Relaxed point defects in In5Ga2AlAs8 (P-4)

Each is one defect in a periodic cell, named by the atoms that it adds and removes. Nearby atoms may have rearranged, and its site needn't be the most stable one. Unless it was free, the lattice is the bulk crystal's, which may come from another functional.

One interstitial As atom (Al4As33Ga8In20, charge +2, atomic moments summing to 0.5 μB), loosely relaxed in r2SCAN:
65
Lattice="-11.8946 0 0 0 -11.8946 0 -5.9473 -5.9473 11.8536" pbc="T T T"
In -2.968 -8.937 0.031
In -5.935 -5.961 0.004
In -8.894 -2.999 0.032
In -5.951 -0.021 0.017
As -4.386 -10.487 1.578
As -10.215 -10.437 1.573
As -7.516 -7.37 1.579
As -1.597 -7.32 1.555
As -10.294 -4.566 1.576
As -4.376 -4.53 1.58
As -1.617 -1.526 1.55
As -7.506 -1.429 1.585
As -12.172 -11.589 2.638
In -5.957 -8.937 3.018
Ga -8.883 -5.944 3.035
Ga -2.972 -5.928 3.037
In -11.88 -3.082 3.045
In -5.952 -2.991 3.021
Ga -8.836 -11.911 3.075
Ga -3.118 -11.93 3.073
In -11.875 -8.698 3.056
As -4.494 -7.26 4.441
As -4.487 -13.299 4.536
As -10.414 -13.244 4.481
As -7.403 -10.551 4.518
As -10.327 -7.245 4.549
As -13.394 -4.638 4.52
As -7.421 -4.611 4.479
As -13.423 -10.524 4.599
Al -5.951 -5.946 5.937
In -8.908 -2.993 5.916
Al -11.871 -11.923 6.015
Al -5.949 -11.916 5.956
In -8.9 -8.951 5.962
In -3.077 -8.789 6
Al -11.876 -5.94 5.959
In -14.846 -2.993 5.964
As -13.23 -13.415 7.42
As -7.297 -13.413 7.374
As -10.531 -10.41 7.414
As -4.602 -10.421 7.374
As -13.198 -7.452 7.383
As -7.277 -7.448 7.382
As -4.604 -4.463 7.382
As -10.549 -4.43 7.38
Ga -5.948 -14.881 8.812
In -14.844 -11.882 8.828
In -8.908 -11.934 8.839
Ga -11.896 -8.953 8.849
Ga -5.944 -8.941 8.802
In -14.84 -5.945 8.794
In -8.924 -5.949 8.795
Ga -11.872 -14.878 8.868
As -16.449 -13.439 10.24
As -16.34 -7.593 10.22
As -10.498 -7.491 10.249
As -13.299 -16.312 10.28
As -7.404 -16.244 10.251
As -10.459 -13.479 10.311
As -13.303 -10.338 10.302
As -7.328 -10.347 10.258
In -5.914 -5.976 11.602
In -14.795 -14.754 11.722
In -9.022 -9.032 11.706
In -17.821 -11.889 11.852

One interstitial As atom (Al4As33Ga8In20, charge -2, atomic moments summing to 0.5 μB), loosely relaxed in r2SCAN:
65
Lattice="-11.8946 0 0 0 -11.8946 0 -5.9473 -5.9473 11.8536" pbc="T T T"
In -5.976 -11.896 0.04
In -5.928 -5.885 0.038
In -0.272 -11.68 0.126
In -8.958 -8.897 0.075
In -11.888 -5.931 0.061
In -8.931 -2.83 0.054
As -9.701 -11.338 0.746
As -4.361 -10.479 1.589
As -7.474 -7.311 1.584
As -1.613 -7.336 1.585
As -10.27 -4.511 1.593
As -4.294 -4.538 1.571
As -1.651 -1.44 1.629
As -7.438 -1.429 1.718
In -12.411 -9.599 2.408
As -9.921 -9.363 2.754
In -5.944 -8.929 3.037
In -11.88 -2.971 3.006
In -5.873 -3.042 3.022
Ga -3.081 -11.969 3.112
Ga -8.946 -11.728 3.135
Ga -8.895 -5.939 3.11
Ga -2.957 -5.941 3.077
As -10.417 -13.197 4.476
As -10.415 -7.265 4.474
As -4.461 -7.275 4.508
As -13.362 -4.598 4.509
As -7.373 -4.603 4.513
As -4.486 -13.324 4.561
As -13.51 -10.638 4.554
As -7.3 -10.562 4.618
In -8.864 -14.819 5.876
In -8.894 -8.86 5.897
Al -11.86 -5.943 5.948
In -14.823 -14.874 5.984
Al -11.9 -11.887 5.951
Al -5.849 -11.904 6.029
In -14.851 -8.878 5.959
Al -5.921 -5.942 5.997
As -10.51 -4.403 7.315
As -13.207 -13.38 7.426
As -7.275 -13.366 7.41
As -10.548 -10.355 7.355
As -4.523 -10.404 7.439
As -7.245 -7.463 7.42
As -13.239 -7.398 7.423
As -4.578 -4.441 7.435
Ga -11.833 -14.889 8.82
In -8.923 -11.853 8.823
Ga -11.895 -8.917 8.845
In -8.944 -5.957 8.763
Ga -5.955 -14.862 8.862
In -14.811 -11.889 8.916
Ga -5.89 -8.947 8.871
In -14.879 -5.943 8.947
As -7.503 -16.204 10.216
As -10.517 -13.384 10.247
As -13.258 -16.211 10.286
As -16.434 -13.454 10.325
As -13.316 -10.253 10.349
As -7.35 -10.33 10.297
As -16.542 -7.457 10.342
As -10.48 -7.492 10.28
In -9.001 -14.772 11.839
In -8.913 -8.908 11.829

One interstitial Ga atom (Al4As32Ga9In20, charge +3), relaxed in r2SCAN:
65
Lattice="-11.8946 0 0 0 -11.8946 0 -5.9473 -5.9473 11.8536" pbc="T T T"
In -5.945 -11.89 0.019
In -2.989 -8.91 0
In -5.945 -5.952 0.02
In -8.902 -2.98 0.006
As -1.612 -7.321 1.547
As -10.328 -10.473 1.595
As -4.379 -10.463 1.567
As -7.534 -7.389 1.571
As -10.28 -4.57 1.553
As -4.36 -4.516 1.578
As -7.511 -1.422 1.569
As -1.574 -1.425 1.587
Ga -11.896 -11.903 2.92
Ga -8.789 -11.873 3.048
Ga -3.098 -11.915 3.043
In -5.953 -8.929 3.007
In -11.882 -8.733 3.017
Ga -8.907 -5.97 3.029
Ga -2.974 -5.928 3.031
In -11.907 -3.16 3.015
In -5.937 -2.963 3.006
As -4.481 -7.269 4.436
As -7.407 -4.625 4.44
As -4.481 -13.265 4.514
As -10.424 -13.212 4.481
As -13.351 -10.573 4.473
As -7.405 -10.523 4.518
As -10.364 -7.258 4.53
As -13.417 -4.636 4.534
Al -5.943 -11.899 5.94
Al -5.943 -5.949 5.936
In -14.871 -14.864 5.951
In -8.909 -8.923 5.951
In -3.05 -8.812 5.978
Al -11.891 -5.955 5.954
In -8.848 -3.09 5.969
Al -11.887 -11.895 6.061
As -13.252 -13.408 7.417
As -7.309 -13.383 7.362
As -10.534 -10.373 7.415
As -4.584 -10.408 7.365
As -13.212 -7.469 7.389
As -7.281 -7.438 7.375
As -4.612 -4.451 7.371
As -10.578 -4.44 7.384
Ga -5.962 -14.879 8.803
In -14.857 -11.879 8.845
In -8.931 -11.912 8.835
Ga -5.938 -8.917 8.802
In -14.87 -5.948 8.796
In -8.923 -5.95 8.802
Ga -11.889 -14.859 8.864
Ga -11.894 -8.937 8.875
As -16.467 -13.452 10.246
As -7.327 -10.345 10.243
As -16.375 -7.562 10.247
As -13.305 -16.312 10.268
As -7.414 -16.234 10.253
As -10.483 -13.456 10.296
As -13.306 -10.334 10.309
As -10.483 -7.479 10.276
In -14.814 -14.789 11.722
In -8.973 -9.017 11.724
In -5.944 -5.949 11.654
In -5.945 -11.893 11.849

One interstitial Al atom (Al5As32Ga8In20, charge +3), relaxed in r2SCAN:
65
Lattice="-11.8946 0 0 0 -11.8946 0 -5.9473 -5.9473 11.8536" pbc="T T T"
In -0.013 -11.879 0.003
As -7.572 -7.31 1.528
As -4.346 -4.558 1.533
As -10.338 -10.452 1.551
As -4.417 -10.483 1.581
As -1.591 -7.365 1.562
As -10.325 -4.503 1.566
As -7.501 -1.392 1.579
As -1.577 -1.414 1.553
Al -5.976 -11.871 2.934
Ga -9.048 -11.892 3.027
Ga -2.866 -11.871 3.027
In -11.914 -8.919 2.993
In -5.955 -8.719 3
Ga -2.971 -5.95 3.016
Ga -8.938 -5.92 3.015
In -5.966 -3.149 2.996
In -11.901 -2.955 2.996
As -10.442 -7.26 4.425
As -13.378 -4.603 4.437
As -10.432 -13.252 4.491
As -4.501 -13.206 4.453
As -13.374 -10.518 4.496
As -7.419 -10.55 4.468
As -4.429 -7.249 4.508
As -7.482 -4.626 4.511
In -8.935 -14.855 5.932
Al -11.901 -11.888 5.916
In -2.976 -8.913 5.933
Al -11.906 -5.936 5.92
Al -5.954 -5.94 5.933
Al -5.953 -11.888 6.044
In -9.008 -8.799 5.973
In -14.818 -3.06 5.969
As -10.55 -10.399 7.349
As -13.264 -13.363 7.352
As -7.318 -13.398 7.4
As -4.6 -10.365 7.396
As -13.244 -7.429 7.358
As -7.275 -7.445 7.373
As -10.57 -4.44 7.353
As -4.65 -4.425 7.373
Ga -11.917 -14.865 8.786
In -14.888 -11.892 8.827
In -8.924 -11.868 8.828
Ga -11.901 -8.909 8.784
In -14.885 -5.937 8.782
In -8.928 -5.928 8.783
Ga -5.968 -14.851 8.859
Ga -5.96 -8.922 8.853
As -13.37 -16.224 10.23
As -10.53 -13.44 10.235
As -13.293 -10.319 10.24
As -10.439 -7.55 10.221
As -7.385 -16.292 10.274
As -16.44 -13.448 10.279
As -7.37 -10.321 10.287
As -16.442 -7.466 10.261
In -11.898 -5.94 11.628
In -8.894 -14.77 11.738
In -14.935 -8.987 11.731
In -14.893 -14.85 11.834
In -11.908 -11.878 11.829
In -5.952 -11.884 11.85
In -8.915 -8.916 11.839

One interstitial In atom (Al4As32Ga8In21, charge +3), relaxed in r2SCAN:
65
Lattice="-11.8946 0 0 0 -11.8946 0 -5.9473 -5.9473 11.8536" pbc="T T T"
In -11.896 -5.964 0.011
In -8.93 -2.992 0.018
In -2.971 -2.975 0.018
In -0.009 -0.009 0.017
In -5.979 -8.928 0.139
As -10.345 -10.507 1.603
As -4.352 -10.527 1.572
As -1.558 -7.361 1.597
As -7.568 -7.313 1.571
As -10.33 -4.549 1.573
As -4.352 -4.516 1.604
As -7.54 -1.452 1.597
As -1.594 -1.403 1.579
Ga -8.92 -11.909 3.026
In -11.903 -8.935 3.028
Ga -2.967 -5.956 3.029
In -11.907 -2.976 3.01
In -5.956 -2.99 3.029
Ga -2.916 -11.982 3.158
In -5.963 -8.916 3.228
Ga -9.023 -5.869 3.162
As -4.493 -13.261 4.507
As -10.409 -13.245 4.453
As -7.473 -10.597 4.52
As -13.376 -10.545 4.514
As -10.435 -7.323 4.516
As -4.426 -7.263 4.517
As -13.381 -4.617 4.461
As -7.422 -4.614 4.508
Al -11.88 -11.926 5.923
In -8.927 -8.93 5.948
Al -11.919 -5.95 5.931
In -8.937 -2.966 5.899
In -2.964 -3.003 5.9
Al -5.949 -11.904 5.967
In -14.869 -8.93 5.95
Al -5.955 -5.965 5.963
As -13.255 -13.399 7.344
As -10.54 -4.472 7.339
As -7.308 -13.418 7.38
As -10.582 -10.413 7.378
As -4.621 -10.389 7.381
As -7.28 -7.477 7.384
As -13.239 -7.439 7.395
As -4.615 -4.432 7.368
Ga -11.9 -14.892 8.722
Ga -5.96 -14.88 8.828
In -14.873 -11.9 8.778
In -8.828 -11.789 8.759
Ga -11.907 -8.932 8.827
In -15.003 -6.068 8.762
In -8.917 -5.964 8.78
Ga -5.955 -8.941 8.856
As -7.337 -16.333 10.236
As -16.465 -13.425 10.223
As -13.372 -10.295 10.233
As -10.426 -7.572 10.224
As -13.331 -16.313 10.255
As -10.478 -13.467 10.261
As -7.353 -10.321 10.329
As -16.46 -7.555 10.329
In -15.067 -14.862 11.832
In -8.748 -14.901 11.837
In -11.908 -11.697 11.835
In -11.878 -6.161 11.828

One interstitial In atom (Al4As32Ga8In21, charge +1), relaxed in r2SCAN:
65
Lattice="-11.8946 0 0 0 -11.8946 0 -5.9473 -5.9473 11.8536" pbc="T T T"
In -5.808 -11.896 0.007
In -0.12 -11.87 0.01
In -2.962 -8.892 0.007
In -8.916 -8.779 0.014
In -11.897 -5.953 0.007
In -8.915 -3.084 0.008
As -4.334 -10.45 1.601
As -7.482 -7.317 1.602
As -1.572 -7.347 1.588
As -10.335 -4.555 1.605
As -4.347 -4.535 1.559
As -1.592 -1.427 1.6
As -10.422 -10.343 1.697
As -7.428 -1.494 1.66
Ga -2.959 -11.882 3.048
In -5.936 -8.914 3.028
Ga -2.964 -5.936 3.027
In -11.891 -2.972 3.032
Ga -8.916 -11.878 3.091
Ga -8.902 -5.931 3.052
In -5.846 -3.062 3.121
In -11.975 -8.811 3.18
As -10.41 -13.234 4.488
As -4.424 -13.233 4.497
As -13.407 -10.552 4.523
As -7.414 -10.538 4.495
As -4.452 -7.273 4.475
As -10.379 -7.229 4.528
As -13.38 -4.6 4.486
As -7.42 -4.625 4.52
In -14.831 -14.854 5.94
In -8.895 -14.854 5.91
Al -11.881 -11.877 5.939
Al -5.934 -11.917 5.924
In -8.919 -8.916 5.921
In -2.997 -8.907 5.925
Al -11.88 -5.906 5.949
Al -5.935 -5.974 5.956
As -4.601 -10.417 7.345
As -13.193 -13.377 7.375
As -7.282 -13.386 7.377
As -10.54 -10.388 7.372
As -13.207 -7.459 7.355
As -7.279 -7.479 7.378
As -10.523 -4.424 7.36
As -4.61 -4.425 7.368
In -14.853 -5.948 8.729
Ga -5.944 -14.86 8.834
Ga -11.775 -14.787 8.802
In -14.85 -11.894 8.786
In -8.91 -11.885 8.821
Ga -6.005 -9.041 8.796
Ga -11.88 -8.926 8.829
In -8.9 -5.948 8.783
As -13.215 -16.186 10.235
As -16.498 -7.606 10.224
As -10.44 -7.522 10.248
As -7.392 -16.246 10.258
As -16.427 -13.429 10.252
As -10.438 -13.414 10.292
As -7.389 -10.355 10.297
As -13.3 -10.337 10.254
In -14.898 -17.796 11.779
In -11.876 -11.868 11.845
In -8.915 -8.919 11.846

In in place of one As atom (Al4As31Ga8In21, charge -2), loosely relaxed in r2SCAN:
64
Lattice="-11.8946 0 0 0 -11.8946 0 -5.9473 -5.9473 11.8536" pbc="T T T"
In -2.948 -8.924 0.002
In -11.892 -5.975 0.006
In -10.283 -10.513 1.551
As -4.38 -10.475 1.572
As -7.498 -7.3 1.557
As -1.597 -7.342 1.599
As -10.327 -4.52 1.571
As -4.36 -4.548 1.569
As -7.501 -1.436 1.599
As -1.635 -1.435 1.562
Ga -2.98 -11.897 3.04
In -11.89 -8.926 3.003
In -5.973 -8.91 3.005
Ga -8.919 -5.935 3.035
Ga -2.984 -5.939 3.02
In -5.929 -2.998 2.974
In -11.91 -2.948 3.009
Ga -8.891 -11.909 3.092
As -10.395 -13.276 4.523
As -4.469 -13.255 4.472
As -13.414 -10.552 4.513
As -7.383 -10.571 4.528
As -4.464 -7.285 4.477
As -10.423 -7.245 4.497
As -13.385 -4.608 4.478
As -7.413 -4.606 4.478
Al -11.903 -11.908 5.926
In -8.923 -8.915 5.882
In -2.986 -8.919 5.919
Al -5.945 -5.957 5.942
Al -11.894 -5.933 5.94
In -8.903 -2.996 5.926
In -2.969 -2.974 5.919
Al -5.915 -11.91 5.953
As -13.231 -13.395 7.385
As -7.286 -13.396 7.38
As -10.555 -10.391 7.362
As -4.601 -10.404 7.363
As -7.3 -7.459 7.375
As -13.246 -7.44 7.372
As -10.544 -4.449 7.356
As -4.608 -4.444 7.381
Ga -11.852 -14.876 8.807
In -14.862 -11.87 8.813
In -8.921 -11.892 8.821
Ga -5.952 -8.963 8.805
Ga -11.901 -8.922 8.829
In -8.946 -5.953 8.808
In -14.87 -5.943 8.847
Ga -5.953 -14.865 8.853
As -7.403 -16.297 10.243
As -13.27 -16.243 10.233
As -16.399 -13.429 10.245
As -16.456 -7.556 10.223
As -10.466 -13.463 10.28
As -13.316 -10.312 10.286
As -7.369 -10.336 10.287
As -10.488 -7.521 10.279
In -14.831 -14.846 11.819
In -11.877 -11.874 11.844
In -14.881 -8.885 11.85
In -8.941 -8.936 11.849
In -5.965 -5.976 11.825
In -11.922 -17.836 11.852

In in place of one As atom (Al4As31Ga8In21, charge -1, atomic moments summing to 0.6 μB), loosely relaxed in r2SCAN:
64
Lattice="-11.8946 0 0 0 -11.8946 0 -5.9473 -5.9473 11.8536" pbc="T T T"
In -2.955 -8.917 0.018
In -5.954 -5.959 0
In -0.018 -5.957 0.021
In -8.925 -2.952 0.01
In -2.969 -2.967 -0.001
In -5.962 -0.008 0.018
As -1.554 -1.385 1.544
In -10.311 -10.505 1.617
As -4.371 -10.482 1.577
As -7.548 -7.382 1.569
As -1.615 -7.325 1.605
As -10.323 -4.53 1.574
As -4.372 -4.538 1.564
As -7.494 -1.446 1.606
Ga -2.951 -11.887 3.034
In -11.903 -8.856 3.036
In -5.959 -8.936 3.023
Ga -8.927 -5.945 3.04
Ga -2.997 -5.925 3.031
In -11.891 -2.951 3.013
In -5.924 -2.996 2.993
Ga -8.856 -11.921 3.103
As -10.39 -13.268 4.52
As -4.444 -13.251 4.463
As -7.379 -10.572 4.543
As -13.397 -10.541 4.507
As -4.47 -7.286 4.476
As -10.415 -7.233 4.525
As -13.385 -4.596 4.475
As -7.414 -4.615 4.475
Al -11.897 -11.904 5.93
Al -5.904 -11.92 5.947
In -8.923 -8.919 5.898
In -2.985 -8.921 5.918
Al -5.949 -5.96 5.943
In -14.862 -2.973 5.922
In -8.911 -3.005 5.92
Al -11.902 -5.922 5.951
As -13.233 -13.395 7.387
As -7.298 -13.394 7.361
As -10.555 -10.393 7.37
As -4.603 -10.41 7.364
As -13.233 -7.454 7.367
As -7.299 -7.457 7.38
As -10.555 -4.438 7.374
As -4.61 -4.446 7.376
Ga -11.865 -14.863 8.826
Ga -5.972 -14.865 8.821
In -14.852 -11.865 8.813
In -8.927 -11.897 8.82
Ga -5.963 -8.973 8.801
Ga -11.894 -8.929 8.84
In -14.866 -5.962 8.811
In -8.955 -5.961 8.805
As -13.281 -16.287 10.239
As -7.422 -16.268 10.227
As -16.451 -13.41 10.226
As -16.422 -7.582 10.204
As -10.468 -13.466 10.29
As -13.315 -10.322 10.299
As -7.377 -10.337 10.286
As -10.485 -7.519 10.287
In -14.869 -14.837 11.71
In -5.922 -5.944 11.698

As in place of one In atom (Al8As65Ga16In39, charge +2), relaxed in r2SCAN:
128
Lattice="0 11.8946 -11.8536 11.8946 0 -11.8536 -11.8946 0 -11.8536" pbc="T T T"
In 0.003 8.913 -32.552
As 1.483 10.592 -31.124
As 1.344 7.446 -28.176
As -1.336 10.392 -28.195
As 4.604 10.396 -28.182
Ga 0.004 8.927 -26.719
As -1.412 7.5 -25.288
As 4.524 7.543 -25.273
As -4.538 10.345 -25.288
As 1.416 10.335 -25.283
As 7.366 10.328 -25.273
As 1.486 4.332 -25.201
In -2.975 8.923 -23.7
In 8.919 8.922 -23.705
In 2.969 8.952 -23.706
In -0.017 5.964 -23.649
In -5.931 11.88 -23.647
As 1.631 1.486 -22.208
As 4.319 4.457 -22.21
As -1.609 4.538 -22.138
As 7.502 7.345 -22.133
As -4.373 7.358 -22.139
As 1.57 7.387 -22.137
As -7.514 10.451 -22.135
As -1.572 10.483 -22.139
As 4.372 10.488 -22.132
As 10.339 10.497 -22.133
Ga -2.975 0.004 -20.682
In -5.953 2.976 -20.7
In -0.021 3.033 -20.69
Ga -8.918 5.946 -20.68
Ga 2.899 5.938 -20.684
Ga 8.923 5.944 -20.683
Ga -2.987 5.958 -20.664
In -5.93 8.906 -20.676
In -0.015 8.932 -20.678
In 5.943 8.929 -20.699
Ga -2.956 11.882 -20.662
As 4.465 7.249 -19.27
As -1.475 1.345 -19.245
As 4.474 1.344 -19.203
As -4.471 4.607 -19.23
As 1.477 4.601 -19.205
As 7.423 4.602 -19.246
As -7.438 7.288 -19.229
As -1.489 7.287 -19.226
As 10.407 7.285 -19.226
As -4.455 10.553 -19.226
As 1.491 10.553 -19.23
As 7.432 10.559 -19.227
Al -5.956 0.005 -17.769
Al 0.008 0.011 -17.773
In -2.987 2.982 -17.784
In 2.975 2.973 -17.767
Al -11.887 5.943 -17.769
Al 5.941 5.936 -17.774
Al -5.94 5.962 -17.775
Al -0.015 5.955 -17.757
In -8.915 8.937 -17.802
In -2.972 8.92 -17.787
In 2.969 8.906 -17.803
In 8.92 8.923 -17.795
Al -5.928 11.884 -17.756
Al -0.005 11.879 -17.775
As -7.299 4.451 -16.352
As -4.638 1.502 -16.298
As 1.341 1.502 -16.328
As 7.292 1.509 -16.328
As -1.343 4.438 -16.329
As 4.607 4.445 -16.327
As 10.584 4.447 -16.298
As 1.344 7.445 -16.33
As -4.606 7.453 -16.329
As 7.283 7.451 -16.342
As -1.341 10.389 -16.328
As 4.602 10.397 -16.321
In -2.964 0.006 -14.888
In 2.977 0.006 -14.88
Ga -5.954 3.047 -14.86
Ga 0.005 2.976 -14.865
Ga 5.943 2.971 -14.865
In 2.971 5.943 -14.881
In 8.91 5.944 -14.888
In -8.867 5.969 -14.889
In -2.959 5.964 -14.897
Ga -5.938 8.932 -14.873
Ga -0.009 8.909 -14.873
Ga 5.942 8.916 -14.865
In -2.987 11.879 -14.896
In 2.917 11.874 -14.889
As -1.412 1.564 -13.432
As 4.525 1.57 -13.425
As 10.444 1.566 -13.425
As -4.497 4.382 -13.426
As 1.422 4.379 -13.426
As 7.359 4.386 -13.432
As -1.42 7.515 -13.419
As 4.53 7.509 -13.429
As 1.421 10.3 -13.42
As -7.435 1.616 -13.346
In 5.943 0.005 -11.857
As -8.921 2.973 -11.858
In -2.944 2.974 -11.856
In 2.973 2.975 -11.855
In 8.889 2.976 -11.856
In 0.003 5.944 -11.858
In -5.936 5.954 -11.913
In 2.976 8.894 -11.852
In -0.013 11.888 -11.912
In 0.005 0.005 -11.85
In 5.942 5.944 -11.85
As -4.335 1.407 -10.284
As 1.579 1.415 -10.282
As 7.518 1.411 -10.279
As -1.571 4.537 -10.28
As 4.368 4.534 -10.282
As 1.574 7.355 -10.278
Ga -8.841 0.005 -8.828
Ga 2.971 0.003 -8.826
In -5.923 2.911 -8.836
In 0.005 2.972 -8.847
As -1.475 1.341 -7.375
As 4.462 1.338 -7.381
As 1.483 4.612 -7.382
In 2.973 2.975 -5.966
In -2.961 2.966 -5.93
As 1.35 1.498 -4.499
Ga 0.006 2.901 -3.006

As in place of one Ga atom (Al8As65Ga15In40, charge +2), relaxed in r2SCAN:
128
Lattice="0 11.8946 -11.8536 11.8946 0 -11.8536 -11.8946 0 -11.8536" pbc="T T T"
In -0.008 8.922 -32.547
Ga -2.986 11.881 -32.541
As 1.49 10.567 -31.067
Al -0.004 5.943 -29.616
Al -0.06 11.874 -29.643
As 1.342 7.446 -28.186
As -1.345 10.373 -28.184
As 4.608 10.385 -28.199
In -3.006 11.861 -26.792
Ga -0.002 8.902 -26.721
In 3.016 11.856 -26.68
As 1.418 4.378 -25.283
As -1.42 7.51 -25.279
As 4.524 7.51 -25.284
As -4.524 10.329 -25.27
As 1.426 10.306 -25.28
As 7.371 10.328 -25.284
In 2.968 2.977 -23.712
In -5.935 5.943 -23.71
In 0.003 5.942 -23.713
In 5.933 5.959 -23.693
In -2.97 8.911 -23.71
In 2.987 8.906 -23.695
In 8.908 8.932 -23.695
In 0.068 11.862 -23.674
In 5.963 11.877 -23.691
As 1.579 1.408 -22.143
As -1.58 4.536 -22.142
As 4.369 4.527 -22.136
As -4.37 7.36 -22.13
As 1.572 7.354 -22.136
As 7.524 7.359 -22.133
As -7.526 10.478 -22.131
As -1.58 10.486 -22.146
As 4.373 10.476 -22.132
As 10.322 10.483 -22.137
Ga 2.969 0.002 -20.682
In -5.955 2.964 -20.701
In -0.001 2.971 -20.728
In 5.955 2.977 -20.703
Ga -8.932 5.937 -20.673
Ga -2.968 5.943 -20.682
Ga 2.988 5.958 -20.688
Ga 8.911 5.959 -20.662
In -5.948 8.919 -20.695
In 0.009 8.916 -20.693
In 5.948 8.917 -20.695
Ga 2.989 11.874 -20.657
As -1.486 1.339 -19.256
As 1.487 4.604 -19.258
As 4.463 1.331 -19.229
As -4.463 4.614 -19.23
As 7.437 4.602 -19.229
As -7.436 7.281 -19.237
As -1.489 7.271 -19.213
As 4.466 7.284 -19.229
As 10.414 7.285 -19.226
As -4.459 10.558 -19.239
As 1.482 10.55 -19.224
As 7.43 10.551 -19.23
In -3.02 2.909 -17.83
In 3.018 3.034 -17.83
Al -5.958 5.941 -17.768
Al 0.062 5.963 -17.79
Al 5.964 5.956 -17.777
In -8.926 8.908 -17.793
In -2.969 8.931 -17.794
In 2.987 8.926 -17.802
In 8.909 8.909 -17.803
Al 5.934 11.878 -17.776
As -4.633 1.496 -16.329
As 1.375 1.496 -16.347
As 7.294 1.499 -16.333
As -7.294 4.444 -16.331
As -1.376 4.448 -16.35
As 4.633 4.446 -16.33
As 10.554 4.441 -16.329
As 7.293 7.449 -16.326
As -4.608 7.454 -16.346
As 1.345 7.463 -16.33
As -1.343 10.392 -16.332
As 4.602 10.388 -16.325
Ga -5.97 2.971 -14.866
As 0 2.973 -14.88
Ga 5.97 2.969 -14.867
In -8.926 5.943 -14.881
In 8.925 5.943 -14.887
In 3.007 5.975 -14.938
Ga -5.947 8.919 -14.856
Ga 0.001 8.935 -14.868
Ga 5.947 8.919 -14.869
In -3.016 5.982 -14.829
As -7.374 1.565 -13.425
As -1.422 1.564 -13.416
As 4.554 1.559 -13.425
As 10.476 1.568 -13.429
As -4.553 4.383 -13.427
As 1.427 4.376 -13.415
As 7.372 4.378 -13.426
As -1.426 7.531 -13.428
As 4.524 7.509 -13.416
As 1.419 10.328 -13.427
In -5.96 0.001 -11.856
In 8.923 2.968 -11.859
In 2.968 8.928 -11.857
In 3.003 2.902 -11.825
In -3.002 3.039 -11.829
In -0.065 5.975 -11.824
As -4.356 1.402 -10.299
As 7.526 1.415 -10.282
As -1.576 4.532 -10.25
As 4.357 4.542 -10.297
As 1.58 7.35 -10.292
As 1.581 1.406 -10.245
Ga -2.962 0.006 -8.821
In 0.001 2.97 -8.812
As -1.484 1.335 -7.366
As 4.461 1.34 -7.371
As 1.485 4.607 -7.366
Al -5.936 0.001 -5.915
Al 0.004 -0.001 -5.909
In -2.969 2.975 -5.933
In 2.97 2.968 -5.932
As 1.34 1.502 -4.476
In -2.968 0.002 -3.027
In 2.969 0.001 -3.033
Ga 0 2.972 -3.014
In -0.004 0.002 -0.006
